Relaxed surfaces of MoNb2Se2O12 (C2)

Miller indices refer to the conventional cell with roughly a = 9.5 Å, b = 5.5 Å, c = 9.8 Å, beta = 108.8°. A slab's termination, or an adsorbate's site, needn't be the most stable one. Unless it was free, the lattice is the bulk crystal's, which may come from another functional.

A (001) slab (2 Mo, 4 Nb, 24 O and 4 Se atoms), relaxed in r2SCAN+rVV10:
34
Lattice="5.4812 0 0 -2.6589 4.7931 0 0 0 30.7276" pbc="T T F"
O 2.782 3.144 7.314
O 1.371 0.933 7.362
O 0.122 3.181 7.364
Se 1.482 2.487 8.134
Nb -1.231 4.145 8.495
O 4.138 2.323 9.62
O 2.707 4.71 9.558
O 0.013 4.76 9.64
Mo 4.263 0.924 10.698
O 2.848 1.395 11.838
O 0.067 1.49 11.777
O 1.542 3.859 11.753
Nb 1.603 2.474 12.899
Se -1.164 4.045 13.261
O 0.104 3.189 14.024
O 3.015 3.188 14.031
O 1.44 0.706 14.085
O 1.505 3.896 16.643
O 0.089 1.684 16.697
O -1.158 3.932 16.703
Se 0.207 3.238 17.466
Nb 0.149 0.103 17.829
O 4.083 0.668 18.89
O 1.39 0.721 18.975
O 2.856 3.075 18.951
Mo 2.985 1.677 20.03
O -1.213 2.246 21.107
O 0.261 4.614 21.088
O 1.569 2.153 21.17
Nb 0.326 3.228 22.232
Se 0.219 0.004 22.594
O 0.163 1.459 23.414
O -1.173 3.943 23.364
O 1.736 3.945 23.366

A (001) slab (3 Mo, 6 Nb, 36 O and 6 Se atoms), relaxed in r2SCAN+rVV10 with the first 17 atoms held:
51
Lattice="5.4812 0 0 -2.6589 4.7931 0 0 0 39.9836" pbc="T T F"
O 1.483 3.91 16.646
O 0.079 1.705 16.71
O -1.17 3.939 16.714
Se 0.192 3.255 17.462
Nb 0.134 0.121 17.813
O 1.37 0.719 18.945
O 4.071 0.673 18.868
O 2.845 3.068 18.929
Mo 2.977 1.687 19.992
O 0.251 4.605 21.039
O -1.232 2.242 21.055
O 1.56 2.151 21.116
Nb 0.328 3.234 22.171
Se 0.218 0.012 22.521
O 0.165 1.459 23.338
O -1.182 3.946 23.269
O 1.74 3.954 23.273
O 2.782 3.144 7.314
O 1.371 0.933 7.362
O 0.122 3.181 7.364
Se 1.482 2.487 8.134
Nb -1.231 4.145 8.495
O 4.138 2.323 9.62
O 2.707 4.71 9.558
O 0.013 4.76 9.64
Mo 4.263 0.924 10.698
O 2.848 1.395 11.838
O 0.067 1.49 11.777
O 1.542 3.859 11.753
Nb 1.603 2.474 12.899
Se -1.164 4.045 13.261
O 0.104 3.189 14.024
O 3.015 3.188 14.031
O 1.44 0.706 14.085
O 0.206 4.66 25.899
O -1.209 2.448 25.953
O -2.456 4.696 25.959
Se -1.092 4.003 26.722
Nb 4.332 0.867 27.085
O 2.784 1.433 28.146
O 0.091 1.486 28.231
O 1.558 3.84 28.207
Mo 1.686 2.441 29.286
O 1.621 0.586 30.344
O 0.27 2.917 30.426
O 2.97 3.011 30.363
Nb -0.972 3.992 31.489
Se 4.402 0.768 31.85
O -2.471 4.708 32.62
O 0.438 4.71 32.622
O -1.136 2.223 32.67
